Relaxed structures from a DFT study of an N dangling bond (backed by two Ga and one Al) near the interface of Al2O3 on Al0.25Ga0.75N(0001)

They can include metastable forms and reference structures, such as a clean host or a free molecule. Learned potentials proposed many of the starting structures, and made any amorphous part.

A periodic cell (Al71Ga56H3N75O79, charge +2, net moment 1 μB), relaxed in r2SCAN:
284
Lattice="11.4785 0 0 -0.4415 11.47 0 -0.3357 -0.4538 23.5157" pbc="T T T"
N 3.496 0.895 0.011
N 5.584 3.185 0.042
N 2.54 3.998 0.111
N 10.954 4.791 0.127
N 7.856 5.499 0.08
N 0.8 10.102 0.064
N 0.358 1.688 0.207
N 8.73 2.403 0.169
N 4.72 6.295 0.21
N 6.922 8.6 0.195
N 6.542 0.173 0.325
N 10.039 7.851 0.336
N 3.955 9.342 0.256
N 9.115 10.928 0.34
N 1.734 7.084 0.473
Al 5.179 1.462 0.729
Ga 2.184 2.182 0.722
Ga 7.36 3.727 0.7
Ga 10.479 3.008 0.765
Ga 4.325 4.473 0.769
Ga 1.224 5.241 0.801
Ga 9.582 6.006 0.819
Ga 6.55 6.768 0.785
Al 3.516 7.59 0.85
Ga 2.566 10.63 0.757
Ga 10.956 11.347 0.813
Al 8.287 0.726 0.894
Ga 0.344 8.372 0.851
Ga 8.667 9.1 0.908
Al 5.671 9.848 0.865
N 5.175 1.4 2.68
N 2.155 2.175 2.701
N 10.515 2.975 2.722
N 7.402 3.731 2.702
N 4.319 4.496 2.73
N 6.528 6.805 2.743
N 3.412 7.571 2.745
N 2.553 10.677 2.723
N 8.243 0.691 2.778
N 1.243 5.301 2.768
N 9.617 6.021 2.774
N 0.39 8.321 2.807
N 8.725 9.101 2.829
N 5.663 9.904 2.758
N 10.948 11.38 2.761
Al 6.506 0.193 3.348
Al 3.444 0.939 3.333
Ga 5.64 3.2 3.319
Ga 2.554 3.978 3.342
Ga 3.871 9.378 3.347
Ga 0.37 1.706 3.354
Ga 8.737 2.481 3.363
Ga 10.952 4.753 3.381
Ga 7.836 5.511 3.358
Ga 4.76 6.287 3.352
Al 1.686 7.053 3.36
Ga 10.069 7.815 3.384
Ga 6.952 8.586 3.405
Ga 0.812 10.126 3.396
Ga 9.165 10.899 3.4
N 6.528 0.188 5.265
N 3.409 0.903 5.257
N 0.32 1.729 5.321
N 8.787 2.482 5.343
N 5.648 3.223 5.286
N 2.549 3.983 5.3
N 10.934 4.715 5.347
N 7.816 5.554 5.319
N 4.8 6.322 5.314
N 1.67 7.045 5.27
N 10.039 7.847 5.341
N 3.843 9.396 5.304
N 0.831 10.135 5.349
N 6.993 8.569 5.365
N 9.174 10.85 5.372
Ga 8.29 0.689 5.93
Ga 5.172 1.443 5.891
Ga 2.105 2.201 5.939
Al 10.519 2.97 5.941
Ga 7.414 3.749 5.909
Ga 4.322 4.518 5.884
Ga 1.231 5.266 5.939
Ga 9.613 6.035 5.913
Al 6.533 6.813 5.907
Ga 3.433 7.587 5.908
Ga 0.354 8.333 5.929
Al 8.739 9.088 5.926
Ga 5.634 9.867 5.903
Al 2.556 10.639 5.923
Ga -0.076 -0.073 5.952
N 4.277 4.506 7.831
N 6.538 6.819 7.802
N 8.761 9.098 7.837
N 2.575 10.615 7.832
N -0.043 -0.043 7.929
N 5.156 1.46 7.857
N 2.065 2.237 7.926
N 10.516 2.92 7.864
N 7.44 3.72 7.878
N 1.264 5.238 7.924
N 9.626 6.022 7.863
N 3.442 7.63 7.87
N 0.356 8.325 7.888
N 5.587 9.875 7.866
N 8.293 0.716 7.967
Ga 6.457 0.185 8.449
Al 8.77 2.506 8.418
Ga 5.626 3.253 8.43
Ga 4.763 6.306 8.413
Ga 6.966 8.62 8.439
Ga 3.39 0.93 8.508
Al 0.347 1.7 8.538
Al 2.582 3.98 8.472
Ga 10.928 4.743 8.492
Ga 7.85 5.547 8.459
Ga 1.691 7.063 8.497
Ga 10.075 7.793 8.504
Al 3.857 9.379 8.471
Ga 0.823 10.097 8.536
Ga 9.238 10.857 8.461
N 4.778 6.283 10.341
N 8.793 2.505 10.359
N 5.605 3.279 10.374
N 2.664 3.989 10.386
N 7.827 5.554 10.417
N 6.947 8.71 10.377
N 3.868 9.427 10.375
N 6.462 0.215 10.493
N 3.374 0.894 10.487
N 0.314 1.69 10.496
N 10.89 4.717 10.469
N 1.706 7.047 10.476
N 10.07 7.771 10.458
N 0.853 10.057 10.512
N 9.222 10.894 10.495
Ga 8.28 0.701 10.576
Ga 7.385 3.756 10.897
Ga 1.253 5.22 10.877
Ga 5.109 1.539 11.033
Al 10.502 2.961 11.031
Al 4.383 4.572 10.995
Ga 6.509 6.873 10.96
Ga 3.504 7.604 10.972
Ga 8.748 9.088 11.012
Al 5.6 9.895 11.003
Ga 2.099 2.247 11.068
Ga 0.352 8.262 11.144
Al 2.56 10.604 11.114
Ga -0.024 -0.162 11.204
Ga 9.557 6.018 11.179
O 7.334 3.342 12.724
O 1.197 5.017 12.706
O 6.619 7.344 12.727
O 5.373 9.924 12.747
O 10.427 3.019 12.849
O 4.741 4.741 12.771
O 3.899 7.492 12.774
O 9.063 8.968 12.834
O 4.752 2 12.855
O 2.59 10.771 12.917
O 1.894 2.445 12.986
O 9.013 6.083 13.019
O 0.244 7.877 13.046
O -0.27 10.744 13.014
H 8.61 0.448 13.472
Al 5.697 3.356 13.642
Al 8.172 7.632 13.57
Al 8.789 2.966 13.681
Al 0.547 3.609 13.666
Al 5.348 8.286 13.708
Al 4.009 6.048 13.794
Al 0.864 6.383 13.788
Al 4.16 10.702 13.838
Al 3.327 2.146 13.996
Al 10.59 9.146 13.968
O 8.78 1.111 14.159
Al 1.162 11.128 14.197
O -0.34 5.332 14.575
O 2.434 6.16 14.651
O 5.474 0.395 14.836
Al 9.366 5.702 14.822
O 6.978 8.567 14.762
O 4.237 3.451 14.885
O 5.13 6.766 14.911
O 4.258 9.285 14.871
O 3.066 0.686 15.017
O 9.625 7.601 14.979
O 0.487 0.796 15.053
O 6.833 2.812 15.063
O 9.065 3.921 15.066
O 0.731 9.628 15.122
O 9.46 10.187 15.107
Al 10.274 0.399 15.188
O 0.906 3.365 15.386
Al 6.894 1.067 15.525
O 7.537 5.828 15.516
Al 7.993 9.558 15.865
Al 6.523 7.222 16.018
Al 7.525 4.128 16.204
Al -0.084 4.747 16.33
Al 4.389 0.745 16.414
Al 2.369 6.359 16.421
O 7.282 11.1 16.351
O 10.16 1.449 16.54
Al 0.547 1.95 16.517
Al 4.327 3.843 16.627
Al 4.034 9.014 16.566
O 2.519 8.103 16.721
O 9.761 5.69 16.79
O 0.739 6.179 16.836
Al 0.987 9.103 16.79
Al 9.664 7.474 16.924
O 7.994 8.171 16.974
O 6.063 1.316 17.096
O 3.758 2.273 17.21
O 5.94 4.38 17.213
O 5.322 7.937 17.223
O 3.261 5.115 17.291
O 10.793 8.799 17.304
O 3.922 10.637 17.302
O -0.185 3.407 17.533
O 8.497 3.718 17.679
O 1.385 1.216 17.894
Al 9.617 2.394 17.922
Al 7.147 0.298 17.961
O 1.561 9.787 18.376
O 8.509 1.099 18.608
Al 9.098 5.256 18.571
O 9.728 7.103 18.85
Al 3.409 2.274 18.96
Al 5.071 7.573 18.952
Al 10.263 9.201 18.995
Al 1.498 -0.086 19.075
Al 5.927 4.558 19.052
O 5.888 10.69 19.077
O 2.136 3.562 19.221
O 8.655 10.017 19.177
Al 4.062 10.553 19.223
O -0.653 10.904 19.211
Al 0.294 3.35 19.328
Al 2.922 5.226 19.253
O 4.661 5.902 19.286
O 1.683 6.554 19.348
O 3.739 8.713 19.259
O 3.38 0.525 19.442
O 10.564 2.049 19.437
O 10.668 4.838 19.471
Al 1.938 8.357 19.54
Al 9.841 0.391 19.574
O 4.881 3.186 19.557
O 7.548 5.136 19.578
Al -0.178 6.565 19.713
Al 7.098 9.597 19.734
O 6.498 8.002 19.81
O 0.109 8.411 19.96
O 1.576 -0.339 21.015
O 6.727 1.972 21.238
O 0.544 3.512 21.211
O 3.058 5.031 21.164
O 3.974 10.53 21.178
O 9.29 0.529 21.293
O 2.044 8.595 21.35
O 3.416 2.205 21.376
O 5.807 4.687 21.441
Al 5.264 2.859 21.469
O 8.939 3.764 21.475
Al 7.601 5.054 21.528
O 10.796 6.27 21.462
O 7.225 9.681 21.501
Al 3.17 0.371 21.551
O 8.016 6.848 21.615
O 4.818 7.557 21.596
O 10.008 9.197 21.616
Al 0.47 9.521 21.63
Al 2.238 3.557 21.745
Al 10.598 4.456 21.732
Al 8.342 2.038 21.791
Al 6.62 7.992 21.765
Al 4.469 5.813 21.861
Al 3.665 8.921 21.905
Al 9.627 7.458 22.024
Al 8.739 10.396 22.037
H 0.014 1.211 22.701
H 6.242 -0.296 22.815

A periodic cell (Al71Ga56H3N75O79, charge +3), relaxed in r2SCAN:
284
Lattice="11.4785 0 0 -0.4415 11.47 0 -0.3357 -0.4538 23.5157" pbc="T T T"
N 3.502 0.894 0.026
N 2.543 4.001 0.128
N 10.943 4.789 0.11
N 7.845 5.495 0.103
N 0.803 10.095 0.066
N 0.366 1.684 0.2
N 8.724 2.4 0.179
N 4.714 6.29 0.219
N 6.924 8.587 0.197
N 6.541 0.153 0.336
N 10.036 7.847 0.334
N 3.954 9.337 0.252
N 9.116 10.925 0.337
N 5.614 3.168 0.425
N 1.729 7.078 0.531
Ga 2.188 2.176 0.731
Al 5.169 1.389 0.797
Ga 10.489 3.001 0.751
Ga 7.414 3.733 0.75
Ga 4.296 4.499 0.81
Ga 1.213 5.253 0.784
Ga 9.583 6.009 0.809
Ga 6.545 6.768 0.791
Al 3.5 7.591 0.845
Ga 0.349 8.357 0.836
Ga 2.563 10.619 0.752
Ga 10.957 11.341 0.806
Al 8.286 0.713 0.896
Ga 8.667 9.098 0.903
Al 5.671 9.828 0.865
N 5.17 1.371 2.729
N 2.155 2.166 2.707
N 10.516 2.968 2.711
N 2.55 10.668 2.724
N 8.243 0.681 2.776
N 7.412 3.73 2.753
N 4.311 4.492 2.776
N 1.233 5.288 2.779
N 9.613 6.017 2.773
N 6.525 6.798 2.753
N 3.416 7.566 2.758
N 0.38 8.317 2.818
N 8.722 9.092 2.825
N 5.663 9.89 2.755
N 10.949 11.377 2.753
Ga 5.638 3.179 3.334
Al 1.683 7.046 3.346
Al 6.516 0.169 3.364
Al 3.431 0.923 3.357
Ga 0.367 1.697 3.359
Ga 8.754 2.458 3.374
Ga 2.539 3.959 3.356
Ga 10.939 4.741 3.386
Ga 7.84 5.517 3.377
Ga 4.762 6.288 3.369
Ga 10.06 7.811 3.385
Ga 6.952 8.585 3.411
Ga 3.873 9.381 3.354
Ga 0.807 10.128 3.397
Ga 9.171 10.891 3.397
N 6.526 0.175 5.26
N 3.404 0.896 5.268
N 0.315 1.722 5.317
N 8.787 2.475 5.329
N 5.648 3.213 5.293
N 2.544 3.977 5.306
N 10.93 4.708 5.347
N 7.817 5.545 5.328
N 4.796 6.315 5.321
N 1.665 7.036 5.262
N 10.037 7.84 5.342
N 3.842 9.387 5.307
N 0.825 10.126 5.347
N 6.992 8.564 5.363
N 9.175 10.84 5.351
Ga 8.289 0.678 5.933
Ga 5.175 1.424 5.909
Ga 7.419 3.732 5.927
Ga 4.322 4.505 5.896
Ga 9.613 6.028 5.928
Al 6.535 6.813 5.915
Ga 3.424 7.583 5.916
Ga 0.353 8.327 5.937
Al 8.734 9.092 5.933
Ga 5.635 9.866 5.922
Al 2.552 10.632 5.934
Ga 11.39 -0.08 5.964
Ga 2.096 2.186 5.956
Al 10.512 2.957 5.958
Ga 1.224 5.263 5.955
N 4.277 4.494 7.831
N 6.54 6.804 7.799
N 8.763 9.094 7.834
N 2.572 10.603 7.829
N -0.05 -0.055 7.924
N 8.296 0.7 7.892
N 5.169 1.44 7.856
N 2.066 2.226 7.925
N 10.508 2.904 7.867
N 7.45 3.697 7.876
N 1.258 5.226 7.924
N 9.626 6.013 7.868
N 3.438 7.62 7.863
N 0.356 8.313 7.885
N 5.595 9.871 7.869
Ga 5.636 3.231 8.441
Ga 4.762 6.296 8.417
Ga 6.971 8.61 8.449
Ga 6.51 0.19 8.501
Ga 3.402 0.919 8.518
Al 8.761 2.446 8.466
Al 2.579 3.966 8.484
Ga 10.919 4.718 8.515
Ga 7.847 5.52 8.474
Ga 1.687 7.05 8.513
Ga 10.07 7.793 8.515
Al 3.861 9.373 8.476
Ga 0.817 10.091 8.544
Ga 9.206 10.882 8.499
Al 0.342 1.687 8.553
N 4.778 6.279 10.328
N 8.79 2.451 10.355
N 5.615 3.268 10.368
N 2.665 3.978 10.388
N 7.825 5.534 10.416
N 6.951 8.692 10.377
N 3.866 9.41 10.365
N 6.476 0.203 10.468
N 3.377 0.887 10.479
N 0.316 1.676 10.495
N 10.888 4.695 10.478
N 1.706 7.028 10.477
N 10.078 7.755 10.456
N 0.859 10.039 10.502
N 9.235 10.872 10.454
Ga 7.414 3.714 10.912
Ga 1.25 5.2 10.897
Ga 8.287 0.678 11.038
Ga 5.127 1.516 11.031
Al 4.394 4.561 10.987
Ga 6.51 6.857 10.97
Ga 3.504 7.599 10.985
Ga 8.755 9.099 11.017
Al 5.602 9.901 10.999
Ga 2.095 2.228 11.076
Al 10.477 2.927 11.053
Al 2.564 10.594 11.114
Ga -0.04 -0.183 11.203
Ga 9.556 6.005 11.186
Ga 0.355 8.256 11.161
H 8.37 0.585 12.596
O 7.361 3.35 12.733
O 4.783 4.775 12.731
O 1.196 4.999 12.72
O 6.612 7.345 12.724
O 5.343 9.905 12.73
O 4.749 2.027 12.836
O 3.888 7.471 12.778
O 9.082 8.947 12.825
O 10.426 2.986 12.868
O 2.593 10.765 12.897
O 1.88 2.428 12.986
O 9.026 6.105 13.003
O 0.255 7.874 13.043
O -0.239 10.725 12.994
Al 5.712 3.39 13.611
Al 8.165 7.636 13.572
Al 8.785 2.87 13.743
Al 0.53 3.582 13.674
Al 5.33 8.294 13.704
Al 4.013 6.022 13.804
Al 0.871 6.381 13.788
Al 4.165 10.736 13.83
Al 3.332 2.168 13.975
Al 10.592 9.171 13.971
Al 1.157 11.144 14.188
O 8.705 1.259 14.543
O -0.331 5.348 14.591
O 2.433 6.172 14.661
O 5.574 0.398 14.795
O 4.161 3.561 14.801
Al 9.374 5.711 14.79
O 6.981 8.568 14.753
O 5.124 6.774 14.916
O 4.248 9.307 14.864
O 3.128 0.667 14.961
O 9.646 7.606 14.98
O 0.455 0.791 15.069
O 6.726 2.914 15.061
O 9.067 3.952 15.056
O 0.757 9.639 15.123
O 9.486 10.188 15.114
Al 10.179 0.439 15.236
Al 7.065 1.09 15.416
O 0.876 3.353 15.406
O 7.568 5.875 15.472
Al 8.011 9.553 15.848
Al 6.53 7.235 16.005
Al 7.533 4.16 16.14
Al 4.541 0.747 16.32
Al -0.095 4.747 16.334
Al 2.369 6.365 16.427
O 7.295 11.036 16.405
Al 0.535 1.936 16.534
Al 4.353 3.88 16.539
Al 4.04 9.039 16.554
O 10.28 1.311 16.748
O 9.765 5.699 16.817
O 2.528 8.111 16.752
Al 1.001 9.123 16.783
O 0.752 6.154 16.879
Al 9.673 7.484 16.903
O 6.157 1.357 17.019
O 3.804 2.27 17.037
O 8.008 8.169 16.975
O 5.942 4.492 17.118
O 5.33 7.964 17.217
O 3.272 5.108 17.288
O 10.817 8.794 17.315
O 3.955 10.676 17.294
O -0.202 3.417 17.557
O 8.478 3.726 17.663
Al 7.163 0.307 17.923
O 1.519 1.317 17.977
Al 9.6 2.401 17.951
O 1.579 9.823 18.378
Al 3.116 2.183 18.638
Al 9.089 5.269 18.552
O 8.47 1.136 18.671
Al 5.907 4.627 18.901
O 9.733 7.115 18.875
Al 5.076 7.61 18.937
Al 10.27 9.215 18.986
Al 1.509 -0.091 19.127
O 5.897 10.735 19.091
O 2.104 3.577 19.203
Al 2.935 5.22 19.221
O 8.674 10.038 19.225
Al 4.079 10.591 19.205
O -0.64 10.934 19.204
O 4.821 3.244 19.35
Al 0.269 3.371 19.343
O 4.666 5.939 19.28
O 3.751 8.747 19.276
O 1.692 6.562 19.361
O 3.398 0.576 19.478
O 10.559 2.063 19.478
O 10.632 4.838 19.529
Al 1.953 8.368 19.529
Al 9.83 0.402 19.575
O 7.505 5.138 19.56
Al -0.171 6.583 19.713
Al 7.095 9.628 19.735
O 6.499 8.026 19.815
O 0.121 8.439 19.965
O 1.598 -0.32 21.037
Al 5.194 2.896 21.054
O 3.066 5.024 21.145
O 0.558 3.519 21.229
O 3.995 10.547 21.189
O 9.251 0.541 21.303
O 2.054 8.606 21.346
O 6.622 1.988 21.354
Al 3.217 0.398 21.546
O 3.521 2.253 21.48
O 8.9 3.756 21.475
O 5.767 4.625 21.468
Al 7.565 5.036 21.483
O 10.806 6.287 21.472
O 7.218 9.681 21.513
O 8.001 6.821 21.622
O 4.823 7.546 21.611
O 10.01 9.197 21.63
Al 0.479 9.516 21.622
Al 10.584 4.465 21.685
Al 6.618 7.991 21.75
Al 8.298 2.037 21.797
Al 2.257 3.566 21.751
Al 4.46 5.805 21.858
Al 3.676 8.928 21.89
Al 9.619 7.458 22.013
Al 8.736 10.397 22.029
H 0.028 1.21 22.693
H 6.217 -0.305 22.824

A periodic cell (Al71Ga56H3N75O79, net moment 1 μB), relaxed in HSE06:
284
Lattice="11.4785 0 0 -0.4415 11.47 0 -0.3357 -0.4538 23.5157" pbc="T T T"
N 3.486 0.886 0.018
N 5.569 3.182 0.048
N 2.525 3.998 0.119
N 10.94 4.792 0.117
N 7.838 5.496 0.074
N 0.795 10.096 0.066
N 0.351 1.685 0.206
N 8.716 2.4 0.158
N 4.709 6.292 0.204
N 6.913 8.597 0.191
N 6.529 0.168 0.323
N 10.027 7.847 0.33
N 3.945 9.336 0.254
N 9.108 10.925 0.331
N 1.724 7.081 0.478
Al 5.167 1.461 0.73
Ga 2.179 2.178 0.725
Ga 7.341 3.72 0.69
Ga 10.467 3.005 0.755
Ga 4.313 4.468 0.769
Ga 1.208 5.232 0.804
Ga 9.566 6.001 0.811
Ga 6.537 6.765 0.781
Ga 2.56 10.625 0.761
Ga 10.949 11.345 0.81
Al 8.276 0.721 0.885
Al 3.51 7.585 0.852
Ga 0.329 8.371 0.854
Ga 8.656 9.098 0.902
Al 5.661 9.842 0.864
N 5.163 1.396 2.676
N 2.146 2.17 2.702
N 10.506 2.971 2.709
N 7.39 3.728 2.691
N 4.307 4.492 2.729
N 6.516 6.8 2.738
N 3.401 7.566 2.744
N 2.543 10.671 2.723
N 8.234 0.684 2.763
N 1.229 5.295 2.768
N 9.604 6.015 2.767
N 0.378 8.316 2.804
N 8.715 9.093 2.819
N 5.653 9.895 2.751
N 10.94 11.374 2.753
Al 6.495 0.186 3.341
Al 3.435 0.933 3.338
Ga 5.631 3.195 3.321
Ga 2.544 3.974 3.348
Ga 0.357 1.701 3.356
Ga 8.726 2.477 3.355
Ga 10.938 4.747 3.385
Ga 7.824 5.504 3.359
Ga 4.75 6.282 3.357
Al 1.674 7.047 3.364
Ga 10.056 7.808 3.387
Ga 6.944 8.581 3.407
Ga 3.862 9.374 3.352
Ga 0.801 10.123 3.402
Ga 9.155 10.892 3.395
N 6.516 0.18 5.242
N 3.399 0.899 5.256
N 0.307 1.724 5.314
N 8.778 2.478 5.315
N 5.639 3.215 5.28
N 2.539 3.977 5.3
N 10.921 4.708 5.344
N 7.806 5.545 5.313
N 4.79 6.315 5.313
N 1.66 7.037 5.269
N 10.029 7.839 5.337
N 3.834 9.39 5.302
N 0.82 10.13 5.347
N 9.167 10.841 5.348
N 6.983 8.564 5.358
Ga 8.281 0.682 5.926
Ga 5.171 1.431 5.901
Ga 2.091 2.193 5.946
Al 10.499 2.959 5.948
Ga 7.41 3.735 5.918
Ga 4.315 4.507 5.892
Ga 1.218 5.256 5.948
Ga 9.599 6.027 5.923
Al 6.526 6.807 5.911
Ga 3.423 7.583 5.913
Ga 0.344 8.328 5.934
Al 8.729 9.087 5.933
Ga 5.628 9.87 5.915
Al 2.546 10.634 5.926
Ga 11.384 -0.079 5.964
N 4.268 4.497 7.833
N 6.532 6.809 7.799
N 8.751 9.101 7.829
N 2.565 10.61 7.827
N -0.059 -0.049 7.922
N 8.283 0.707 7.885
N 5.157 1.447 7.853
N 2.056 2.229 7.924
N 10.497 2.906 7.859
N 7.435 3.702 7.871
N 1.249 5.228 7.925
N 9.616 6.013 7.865
N 3.431 7.624 7.867
N 0.347 8.317 7.885
N 5.584 9.878 7.862
Ga 5.625 3.237 8.439
Ga 4.756 6.3 8.414
Ga 6.96 8.62 8.439
Ga 6.499 0.194 8.502
Ga 3.394 0.924 8.51
Al 0.328 1.691 8.544
Al 8.747 2.451 8.46
Al 2.57 3.972 8.479
Ga 10.906 4.72 8.504
Ga 7.839 5.525 8.468
Ga 1.678 7.055 8.506
Ga 10.057 7.795 8.505
Al 3.855 9.38 8.468
Ga 0.807 10.096 8.536
Ga 9.193 10.888 8.501
N 8.776 2.473 10.343
N 4.769 6.28 10.334
N 5.603 3.272 10.376
N 2.651 3.982 10.39
N 7.81 5.539 10.417
N 6.939 8.701 10.373
N 3.854 9.416 10.365
N 9.215 10.886 10.448
N 6.46 0.209 10.463
N 3.366 0.894 10.48
N 0.303 1.684 10.495
N 10.875 4.701 10.475
N 1.694 7.03 10.48
N 10.062 7.761 10.452
N 0.85 10.045 10.502
Ga 7.404 3.718 10.917
Ga 1.234 5.202 10.89
Ga 5.123 1.516 11.027
Al 10.457 2.935 11.042
Al 4.383 4.563 10.986
Ga 6.504 6.869 10.959
Ga 3.496 7.599 10.97
Ga 8.748 9.109 11.001
Al 5.594 9.91 10.987
Ga 8.282 0.691 11.055
Ga 2.084 2.233 11.066
Ga 0.34 8.256 11.145
Al 2.553 10.603 11.11
Ga -0.059 -0.183 11.184
Ga 9.538 6.012 11.171
H 8.319 0.72 12.595
O 7.335 3.366 12.749
O 1.157 4.991 12.72
O 6.608 7.351 12.723
O 5.335 9.908 12.727
O 4.739 2.022 12.846
O 4.738 4.761 12.752
O 3.885 7.481 12.772
O 9.077 8.959 12.822
O 10.405 2.978 12.868
O 2.594 10.787 12.907
O 1.878 2.43 12.989
O 9.007 6.112 13.006
O 0.24 7.873 13.048
O -0.237 10.727 12.99
Al 5.692 3.382 13.628
Al 8.166 7.647 13.557
Al 8.756 2.849 13.749
Al 0.511 3.564 13.668
Al 5.331 8.295 13.693
Al 4 6.042 13.796
Al 0.839 6.371 13.787
Al 4.168 10.735 13.833
Al 10.583 9.193 13.946
Al 3.327 2.16 13.984
Al 1.143 11.151 14.191
O 8.697 1.278 14.622
O -0.364 5.352 14.595
O 2.416 6.169 14.646
O 5.551 0.399 14.815
O 4.157 3.523 14.847
Al 9.335 5.704 14.795
O 6.976 8.561 14.753
O 5.112 6.78 14.911
O 4.252 9.306 14.866
O 3.108 0.683 14.992
O 9.599 7.599 14.989
O 0.447 0.797 15.068
O 6.7 2.909 15.082
O 9.027 3.954 15.05
O 0.751 9.645 15.125
O 9.486 10.194 15.115
Al 10.174 0.446 15.261
Al 7.052 1.082 15.434
O 0.845 3.35 15.4
O 7.527 5.85 15.534
Al 8.018 9.539 15.839
Al 6.518 7.239 16.006
Al 7.506 4.137 16.183
Al -0.115 4.74 16.328
Al 4.522 0.75 16.354
Al 2.363 6.346 16.417
O 7.28 11.007 16.404
Al 0.554 1.929 16.559
Al 4.356 3.855 16.59
Al 4.034 9.027 16.555
O 2.52 8.098 16.727
O 10.315 1.286 16.78
O 9.752 5.688 16.819
Al 0.992 9.103 16.774
O 0.746 6.142 16.859
Al 9.65 7.468 16.91
O 6.159 1.33 17.033
O 7.993 8.171 16.979
O 3.822 2.26 17.137
O 5.934 4.412 17.232
O 5.314 7.945 17.221
O 3.272 5.109 17.288
O 10.809 8.773 17.303
O 3.956 10.658 17.298
O -0.202 3.412 17.555
O 8.495 3.703 17.668
Al 7.169 0.28 17.927
O 1.511 1.326 18.001
Al 9.614 2.384 17.953
O 1.563 9.8 18.363
O 8.491 1.101 18.647
Al 9.083 5.244 18.561
Al 3.263 2.232 18.814
O 9.728 7.11 18.864
Al 5.064 7.584 18.943
Al 10.28 9.208 18.977
Al 1.52 -0.088 19.102
Al 5.887 4.546 19.052
O 5.902 10.704 19.087
O 2.103 3.59 19.218
Al 2.924 5.22 19.246
O 8.683 10.015 19.224
Al 4.082 10.568 19.214
O -0.635 10.923 19.184
Al 0.275 3.362 19.339
O 4.647 5.921 19.301
O 3.739 8.731 19.263
O 1.681 6.562 19.357
O 3.395 0.522 19.471
O 10.553 2.062 19.482
O 4.784 3.194 19.532
O 10.643 4.841 19.503
Al 1.941 8.364 19.531
Al 9.844 0.391 19.568
O 7.526 5.118 19.576
Al -0.186 6.572 19.707
Al 7.105 9.604 19.73
O 6.485 8.017 19.813
O 0.113 8.427 19.962
O 1.578 -0.348 21.02
O 6.703 2.003 21.23
O 0.539 3.525 21.221
O 3.046 5.031 21.17
O 3.98 10.53 21.191
O 9.281 0.527 21.293
O 2.044 8.595 21.346
O 3.398 2.2 21.429
Al 5.215 2.857 21.417
O 5.785 4.68 21.426
Al 3.177 0.373 21.547
O 8.925 3.765 21.481
Al 7.581 5.044 21.515
O 10.794 6.283 21.463
O 7.226 9.674 21.501
O 8.003 6.842 21.611
O 4.813 7.558 21.603
O 10.014 9.194 21.63
Al 0.471 9.512 21.63
Al 2.233 3.556 21.748
Al 10.584 4.465 21.712
Al 8.32 2.038 21.776
Al 6.613 7.992 21.759
Al 4.458 5.812 21.851
Al 3.662 8.923 21.902
Al 9.615 7.457 22.018
Al 8.739 10.393 22.026
H 0.008 1.21 22.702
H 6.222 -0.305 22.814
